Relaxed structures: P42/nmc ZrO2(001) on Cmcm Ca3VN3(100)

4 cells of ZrO2(001) on 1 of Ca3VN3(100), with [110] along [001]; the film is strained by +1.4% and −0.8% in the plane and +0.1% along its normal. The learned potential PET-MAD placed the film on the substrate, for up to three pairs of terminations. DFT then relaxed up to 6 Å on each side of the interface, with the rest of the substrate held and the rest of the film rigid, and the same atoms of each slab alone.

The strained slab of P42/nmc ZrO2(001) alone (56 O and 28 Zr atoms), relaxed in r2SCAN+rVV10:
84
Lattice="5.0464 0 0 0 10.3174 0 0 0 30.72" pbc="T T F"
O 5.042 0.275 6.568
O 2.521 2.855 6.569
O 5.044 5.432 6.569
O 2.52 8.015 6.569
Zr 1.258 1.564 7.5
Zr 3.781 4.143 7.505
Zr 1.258 6.722 7.501
Zr 3.781 9.303 7.505
O 2.522 0.281 8.432
O 0.003 2.857 8.432
O 2.526 5.441 8.431
O 0.001 8.015 8.431
O 5.037 0.266 9.174
O 2.522 2.854 9.175
O 5.041 5.427 9.175
O 2.52 8.012 9.174
Zr 3.75 1.53 10.143
Zr 1.227 4.11 10.145
Zr 3.75 6.689 10.141
Zr 1.226 9.268 10.144
O 2.492 0.242 11.14
O 5.018 2.819 11.14
O 2.496 5.4 11.14
O 5.018 7.978 11.14
O 5.014 0.238 11.75
O 2.492 2.818 11.75
O 5.017 5.395 11.75
O 2.492 7.977 11.75
Zr 1.228 1.529 12.758
Zr 3.751 4.108 12.758
Zr 1.228 6.688 12.758
Zr 3.751 9.267 12.758
O 2.494 0.244 13.791
O 5.018 2.823 13.791
O 2.494 5.402 13.791
O 5.018 7.982 13.791
O 5.017 0.242 14.328
O 2.494 2.822 14.328
O 5.017 5.401 14.328
O 2.494 7.98 14.328
Zr 3.752 1.53 15.362
Zr 1.228 4.109 15.362
Zr 3.752 6.689 15.362
Zr 1.228 9.268 15.362
O 2.492 0.24 16.395
O 5.015 2.819 16.395
O 2.492 5.398 16.395
O 5.015 7.978 16.395
O 5.014 0.239 16.932
O 2.491 2.818 16.932
O 5.014 5.397 16.932
O 2.491 7.977 16.932
Zr 1.228 1.529 17.964
Zr 3.751 4.108 17.964
Zr 1.228 6.688 17.964
Zr 3.751 9.267 17.964
O 2.5 0.25 18.966
O 5.023 2.829 18.966
O 2.5 5.408 18.966
O 5.023 7.988 18.966
O 5.021 0.246 19.585
O 2.498 2.825 19.585
O 5.021 5.404 19.585
O 2.498 7.984 19.585
Zr 3.744 1.524 20.583
Zr 1.221 4.103 20.583
Zr 3.744 6.682 20.583
Zr 1.221 9.262 20.583
O 2.498 0.223 21.546
O 5.021 2.803 21.546
O 2.498 5.382 21.546
O 5.021 7.961 21.546
O 5.024 0.219 22.291
O 2.501 2.799 22.291
O 5.024 5.378 22.291
O 2.501 7.957 22.291
Zr 1.236 1.511 23.22
Zr 3.76 4.091 23.22
Zr 1.236 6.67 23.22
Zr 3.76 9.249 23.22
O 2.499 0.224 24.16
O 5.022 2.803 24.16
O 2.499 5.383 24.16
O 5.022 7.962 24.16
